Relaxed structures: Fm-3m Cs2PtCl6(110) on Cmcm CaPtO3(110)

1 cell of Cs2PtCl6(110) on 2 of CaPtO3(110), with [1-10] along [001]; the film is strained by +2.5% and +1.8% in the plane and −0.9% along its normal. The learned potential PET-MAD placed the film on the substrate, for up to three pairs of terminations. DFT then relaxed up to 6 Å on each side of the interface, with the rest of the substrate held and the rest of the film rigid, and the same atoms of each slab alone.

The interface (32 Ca, 36 Cl, 12 Cs, 96 O and 38 Pt atoms), relaxed in r2SCAN+rVV10:
214
Lattice="0 7.3569 0 -10.3379 0 0 0 0 60.48" pbc="T T F"
O -7.044 3.848 7.629
O -1.875 3.848 7.629
O -7.042 7.208 7.628
O -1.873 7.208 7.628
Ca -5.908 1.849 8.051
Ca -0.739 1.849 8.051
O -9.153 5.524 8.345
O -3.984 5.524 8.345
Pt -8.517 3.723 8.806
Pt -3.348 3.723 8.806
Pt -8.515 7.325 8.804
Pt -3.346 7.325 8.804
O -7.856 1.846 9.102
O -2.688 1.846 9.102
Ca -6.093 5.526 9.074
Ca -0.924 5.526 9.074
O -5.223 0.323 9.847
O -0.054 0.323 9.847
O -5.221 3.361 9.846
O -0.052 3.361 9.846
O -8.089 3.976 10.728
O -2.92 3.976 10.728
O -8.092 7.058 10.726
O -2.923 7.058 10.726
Ca -6.867 1.84 11.089
Ca -1.698 1.84 11.089
O -5.356 5.518 11.4
O -0.187 5.518 11.4
Pt -9.776 3.679 11.762
Pt -4.607 3.679 11.762
Pt -9.777 7.355 11.762
Pt -4.607 7.355 11.762
O -9.006 1.838 12.038
O -3.837 1.838 12.038
Ca -7.371 5.518 12.459
Ca -2.202 5.518 12.459
O -6.296 0.347 12.878
O -1.127 0.347 12.878
O -6.296 3.331 12.878
O -1.127 3.331 12.878
O -9.044 4.026 13.65
O -3.875 4.026 13.65
O -9.044 7.009 13.65
O -3.875 7.009 13.65
Ca -7.898 1.839 14.016
Ca -2.729 1.839 14.016
O -6.342 5.518 14.512
O -1.173 5.518 14.512
Pt -5.563 0 14.761
Pt -0.394 0 14.761
Pt -5.563 3.679 14.761
Pt -0.394 3.679 14.761
O -9.953 1.839 15.009
O -4.784 1.839 15.009
Ca -8.398 5.518 15.506
Ca -3.228 5.518 15.506
O -7.251 0.347 15.871
O -2.082 0.347 15.871
O -7.251 3.331 15.871
O -2.082 3.331 15.871
O -9.999 4.026 16.644
O -4.83 4.026 16.644
O -9.999 7.009 16.644
O -4.83 7.009 16.644
Ca -8.853 1.839 17.009
Ca -3.684 1.839 17.009
O -7.297 5.518 17.506
O -2.128 5.518 17.506
Pt -6.518 0 17.754
Pt -1.349 0 17.754
Pt -6.518 3.679 17.754
Pt -1.349 3.679 17.754
O -5.739 1.839 18.003
O -0.57 1.839 18.003
Ca -9.352 5.518 18.499
Ca -4.184 5.518 18.499
O -8.206 0.347 18.865
O -3.037 0.347 18.865
O -8.206 3.331 18.865
O -3.037 3.331 18.865
O -5.785 4.026 19.637
O -0.616 4.026 19.637
O -5.785 7.009 19.637
O -0.616 7.009 19.637
Ca -9.808 1.839 20.003
Ca -4.639 1.839 20.003
O -8.252 5.518 20.499
O -3.083 5.518 20.499
Pt -7.473 0 20.748
Pt -2.304 0 20.748
Pt -7.473 3.679 20.748
Pt -2.304 3.679 20.748
O -6.694 1.839 20.996
O -1.525 1.839 20.996
Ca -10.307 5.518 21.492
Ca -5.138 5.518 21.492
O -9.161 0.347 21.858
O -3.992 0.347 21.858
O -9.161 3.331 21.858
O -3.992 3.331 21.858
O -6.74 4.026 22.631
O -1.571 4.026 22.631
O -6.74 7.009 22.631
O -1.571 7.009 22.631
Ca -5.594 1.839 22.996
Ca -0.425 1.839 22.996
O -9.207 5.518 23.492
O -4.038 5.518 23.492
Pt -8.428 0 23.741
Pt -3.259 0 23.741
Pt -8.428 3.679 23.741
Pt -3.259 3.679 23.741
O -7.649 1.839 23.99
O -2.48 1.839 23.99
Ca -6.093 5.518 24.486
Ca -0.925 5.518 24.486
O -10.116 0.347 24.851
O -4.947 0.347 24.851
O -10.116 3.331 24.851
O -4.947 3.331 24.851
O -7.689 4.022 25.615
O -2.535 4.015 25.63
O -7.69 7.013 25.615
O -2.535 7.02 25.63
Ca -6.579 1.839 26.02
Ca -1.418 1.839 26.001
O -10.165 5.517 26.462
O -4.996 5.517 26.487
Pt -9.374 3.685 26.709
Pt -9.374 7.349 26.709
Pt -4.212 0.001 26.754
Pt -4.212 3.676 26.754
O -8.618 1.839 27.011
O -3.432 1.839 27.065
Ca -7.096 5.517 27.464
Ca -1.937 5.517 27.454
O -0.684 0.314 27.791
O -0.684 3.363 27.791
O -5.888 0.328 27.858
O -5.888 3.349 27.858
O -8.679 4.026 28.57
O -3.469 4.018 28.636
O -8.679 7.007 28.57
O -3.469 7.015 28.636
Ca -7.695 1.838 29.166
Ca -2.513 1.838 29.236
O -5.978 5.516 29.425
O -0.793 5.516 29.382
Pt -0.096 0.035 29.665
Pt -0.096 3.64 29.665
Pt -5.265 3.678 29.717
Pt -5.265 7.354 29.717
O -4.571 1.838 30.047
O -9.76 1.838 30.136
Ca -7.928 5.516 30.494
O -6.994 0.245 30.635
O -6.994 3.43 30.635
Ca -2.655 5.516 30.563
O -1.571 0.223 30.832
O -1.571 3.452 30.831
Cl -4.471 3.767 31.975
Cl -4.471 7.264 31.975
Cs -7.246 1.837 33.137
Cs -1.806 1.837 33.314
Cl -7.013 5.515 33.448
Pt -4.653 5.516 33.561
Cl -2.303 5.516 33.581
Cl -4.696 3.817 35.181
Cl -4.696 7.215 35.181
Cl -9.748 0.165 35.324
Cl -9.748 3.506 35.322
Pt -9.765 1.836 36.967
Cl -7.427 1.837 36.963
Cl -1.77 1.836 36.951
Cs -7.244 5.515 37.012
Cs -2 5.515 37.032
Cl -9.778 0.174 38.618
Cl -9.779 3.502 38.615
Cl -4.606 3.85 38.882
Cl -4.606 7.178 38.879
Cs -7.179 1.833 40.526
Cs -2.04 1.833 40.528
Cl -6.949 5.507 40.526
Pt -4.607 5.514 40.526
Cl -2.266 5.511 40.527
Cl -4.609 3.852 42.174
Cl -4.61 7.181 42.17
Cl -9.775 0.171 42.438
Cl -9.775 3.5 42.435
Pt -9.776 1.835 44.082
Cl -7.435 1.833 44.083
Cl -1.78 1.829 44.082
Cs -7.209 5.511 44.084
Cs -2.01 5.512 44.082
Cl -9.778 0.174 45.73
Cl -9.779 3.502 45.726
Cl -4.606 3.85 45.994
Cl -4.606 7.178 45.991
Cs -7.184 1.836 47.627
Cs -2.032 1.832 47.622
Cl -6.946 5.513 47.639
Pt -4.606 5.515 47.644
Cl -2.265 5.513 47.638
Cl -4.607 3.868 49.312
Cl -4.608 7.166 49.308
Cl -9.776 0.17 49.502
Cl -9.777 3.493 49.5
Cs -1.87 5.514 51.149
Pt -9.779 1.833 51.165
Cl -7.437 1.83 51.182
Cl -1.784 1.831 51.169
Cs -7.349 5.512 51.158
Cl -9.784 0.173 52.802
Cl -9.784 3.496 52.798

The strained slab of Fm-3m Cs2PtCl6(110) alone (36 Cl, 12 Cs and 6 Pt atoms), relaxed in r2SCAN+rVV10:
54
Lattice="0 7.3569 0 -10.3379 0 0 0 0 34.56" pbc="T T F"
Cl -4.602 3.852 6.806
Cl -4.602 7.166 6.806
Cs -7.013 1.832 8.449
Cs -2.183 1.832 8.443
Cl -6.938 5.509 8.441
Pt -4.599 5.509 8.436
Cl -2.259 5.509 8.432
Cl -4.595 3.846 10.103
Cl -4.596 7.172 10.103
Cl -9.764 0.184 10.283
Cl -9.764 3.482 10.28
Pt -9.765 1.834 11.942
Cl -7.426 1.834 11.948
Cl -1.765 1.834 11.947
Cs -7.198 5.51 11.959
Cs -1.989 5.513 11.955
Cl -9.763 0.172 13.594
Cl -9.764 3.5 13.591
Cl -4.592 3.848 13.858
Cl -4.591 7.176 13.855
Cs -7.164 1.832 15.503
Cs -2.026 1.831 15.504
Cl -6.935 5.505 15.503
Pt -4.593 5.512 15.502
Cl -2.251 5.51 15.503
Cl -4.595 7.179 17.147
Cl -4.594 3.85 17.15
Cl -9.761 0.17 17.414
Cl -9.76 3.498 17.411
Pt -9.762 1.834 19.058
Cl -7.42 1.831 19.059
Cl -1.766 1.827 19.058
Cs -7.195 5.51 19.06
Cs -1.995 5.51 19.059
Cl -9.763 0.172 20.706
Cl -9.764 3.5 20.703
Cl -4.592 3.848 20.97
Cl -4.591 7.176 20.967
Cs -7.17 1.834 22.603
Cs -2.018 1.83 22.599
Cl -6.932 5.511 22.615
Pt -4.591 5.513 22.62
Cl -2.251 5.511 22.614
Cl -4.593 3.866 24.288
Cl -4.594 7.164 24.285
Cl -9.761 0.168 24.478
Cl -9.763 3.491 24.476
Pt -9.765 1.832 26.141
Cl -1.77 1.829 26.146
Cs -7.335 5.51 26.134
Cs -1.855 5.512 26.126
Cl -7.423 1.829 26.159
Cl -9.77 0.171 27.778
Cl -9.77 3.495 27.775

The interface (32 Ca, 36 Cl, 12 Cs, 96 O and 38 Pt atoms), relaxed in r2SCAN+rVV10:
214
Lattice="0 7.3569 0 -10.3379 0 0 0 0 60.48" pbc="T T F"
O -9.605 0.928 7.327
O -4.436 0.928 7.327
O -7.191 4.321 7.884
O -2.022 4.321 7.884
Ca -6.016 2.398 7.996
Ca -0.847 2.398 7.996
O -9.485 5.71 8.582
O -4.316 5.71 8.582
Pt -8.913 0.264 8.946
Pt -3.744 0.264 8.946
Pt -8.693 3.95 9.011
Pt -3.524 3.95 9.011
O -7.96 2.01 9.12
O -2.792 2.01 9.12
Ca -6.332 5.598 9.602
Ca -1.163 5.598 9.602
O -5.327 3.416 10.075
O -0.158 3.416 10.075
O -5.32 0.347 10.152
O -0.151 0.347 10.152
O -8.075 7.033 10.846
O -2.906 7.033 10.846
O -8.115 3.99 10.915
O -2.946 3.99 10.915
Ca -6.946 1.832 11.184
Ca -1.777 1.832 11.184
O -5.365 5.515 11.712
O -0.196 5.515 11.712
Pt -9.793 3.674 11.984
Pt -4.623 3.674 11.984
Pt -9.754 7.351 11.994
Pt -4.585 7.351 11.994
O -8.997 1.837 12.22
O -3.828 1.837 12.22
Ca -7.418 5.553 12.693
Ca -2.249 5.553 12.693
O -6.296 0.347 13.087
O -1.127 0.347 13.087
O -6.296 3.331 13.087
O -1.127 3.331 13.087
O -9.044 4.026 13.859
O -3.875 4.026 13.859
O -9.044 7.009 13.859
O -3.875 7.009 13.859
Ca -7.898 1.839 14.225
Ca -2.729 1.839 14.225
O -6.342 5.518 14.721
O -1.173 5.518 14.721
Pt -5.563 0 14.97
Pt -0.394 0 14.97
Pt -5.563 3.679 14.97
Pt -0.394 3.679 14.97
O -9.953 1.839 15.218
O -4.784 1.839 15.218
Ca -8.398 5.518 15.714
Ca -3.228 5.518 15.714
O -7.251 0.347 16.08
O -2.082 0.347 16.08
O -7.251 3.331 16.08
O -2.082 3.331 16.08
O -9.999 4.026 16.853
O -4.83 4.026 16.853
O -9.999 7.009 16.853
O -4.83 7.009 16.853
Ca -8.853 1.839 17.218
Ca -3.684 1.839 17.218
O -7.297 5.518 17.715
O -2.128 5.518 17.715
Pt -6.518 0 17.963
Pt -1.349 0 17.963
Pt -6.518 3.679 17.963
Pt -1.349 3.679 17.963
O -5.739 1.839 18.212
O -0.57 1.839 18.212
Ca -9.352 5.518 18.708
Ca -4.184 5.518 18.708
O -8.206 0.347 19.074
O -3.037 0.347 19.074
O -8.206 3.331 19.074
O -3.037 3.331 19.074
O -5.785 4.026 19.846
O -0.616 4.026 19.846
O -5.785 7.009 19.846
O -0.616 7.009 19.846
Ca -9.808 1.839 20.212
Ca -4.639 1.839 20.212
O -8.252 5.518 20.708
O -3.083 5.518 20.708
Pt -7.473 0 20.956
Pt -2.304 0 20.956
Pt -7.473 3.679 20.956
Pt -2.304 3.679 20.956
O -6.694 1.839 21.205
O -1.525 1.839 21.205
Ca -10.307 5.518 21.701
Ca -5.138 5.518 21.701
O -9.161 0.347 22.067
O -3.992 0.347 22.067
O -9.161 3.331 22.067
O -3.992 3.331 22.067
O -6.74 4.026 22.839
O -1.571 4.026 22.839
O -6.74 7.009 22.839
O -1.571 7.009 22.839
Ca -5.594 1.839 23.205
Ca -0.425 1.839 23.205
O -9.207 5.518 23.701
O -4.038 5.518 23.701
Pt -8.428 0 23.95
Pt -3.259 0 23.95
Pt -8.428 3.679 23.95
Pt -3.259 3.679 23.95
O -7.649 1.839 24.198
O -2.48 1.839 24.198
Ca -6.093 5.518 24.695
Ca -0.925 5.518 24.695
O -10.116 0.347 25.06
O -4.947 0.347 25.06
O -10.116 3.331 25.06
O -4.947 3.331 25.06
O -7.691 4.025 25.821
O -2.538 4.005 25.842
O -7.69 7.005 25.819
O -2.546 7.005 25.843
Ca -6.559 1.826 26.212
Ca -1.429 1.82 26.213
O -10.176 5.508 26.678
O -5.003 5.502 26.701
Pt -9.385 3.68 26.897
Pt -9.374 7.331 26.911
Pt -4.218 3.657 26.97
Pt -4.234 7.347 26.974
O -8.624 1.83 27.149
O -3.441 1.819 27.281
Ca -7.069 5.529 27.681
Ca -1.95 5.484 27.677
O -0.687 0.29 28.001
O -0.705 3.351 27.963
O -5.9 0.344 28.102
O -5.9 3.318 28.057
O -8.7 3.986 28.76
O -8.656 6.985 28.784
O -3.489 3.978 28.861
O -3.537 6.966 28.873
Ca -7.7 1.859 29.218
Ca -2.528 1.79 29.454
O -0.817 5.474 29.604
O -6.019 5.442 29.69
Pt -5.276 3.592 29.937
Pt -0.137 3.58 29.854
Pt -0.094 7.348 29.866
Pt -5.214 7.259 30
O -9.743 1.799 30.283
O -4.527 1.753 30.337
Ca -8.055 5.2 30.626
O -7.021 3.275 30.824
Ca -2.675 5.478 30.848
O -1.55 0.188 31.038
O -1.584 3.378 31.041
Cl -7.081 0.302 31.297
O -4.356 6.778 31.777
Cl -4.628 3.705 32.186
Cs -2.227 1.709 33.406
Pt -4.893 5.652 33.424
Cl -7.266 5.519 33.45
Cs -7.657 2.219 33.731
Cl -2.564 5.596 33.711
Cl -5.053 0.168 34.801
Cl -5.06 4.205 35.33
Cl -10.213 0.271 35.53
Cl -10.293 3.628 35.529
Cl -2.279 1.931 37.119
Cs -7.694 5.665 37.13
Pt -10.28 1.951 37.165
Cl -7.938 1.972 37.211
Cs -2.521 5.649 37.193
Cl -10.304 0.289 38.806
Cl -10.305 3.617 38.803
Cl -5.132 3.965 39.07
Cl -5.132 7.293 39.068
Cs -7.705 1.949 40.715
Cs -2.566 1.948 40.716
Cl -7.475 5.622 40.715
Pt -5.133 5.629 40.715
Cl -2.792 5.627 40.715
Cl -5.135 3.967 42.362
Cl -5.136 7.296 42.359
Cl -10.301 0.286 42.626
Cl -10.301 3.615 42.623
Cl -7.961 1.948 44.271
Cl -2.306 1.944 44.271
Pt -10.302 1.951 44.27
Cs -7.735 5.627 44.272
Cs -2.536 5.627 44.271
Cl -10.304 0.289 45.918
Cl -10.305 3.617 45.915
Cl -5.132 3.965 46.182
Cl -5.132 7.293 46.179
Cs -2.558 1.947 47.811
Cs -7.71 1.951 47.815
Cl -7.472 5.628 47.828
Pt -5.132 5.63 47.832
Cl -2.791 5.628 47.827
Cl -5.133 3.983 49.5
Cl -5.134 7.281 49.497
Cl -10.302 0.285 49.691
Cl -10.303 3.608 49.688
Cs -7.875 5.627 51.346
Cs -2.396 5.629 51.338
Pt -10.305 1.949 51.354
Cl -7.963 1.946 51.371
Cl -2.31 1.946 51.358
Cl -10.31 0.288 52.99
Cl -10.31 3.611 52.987
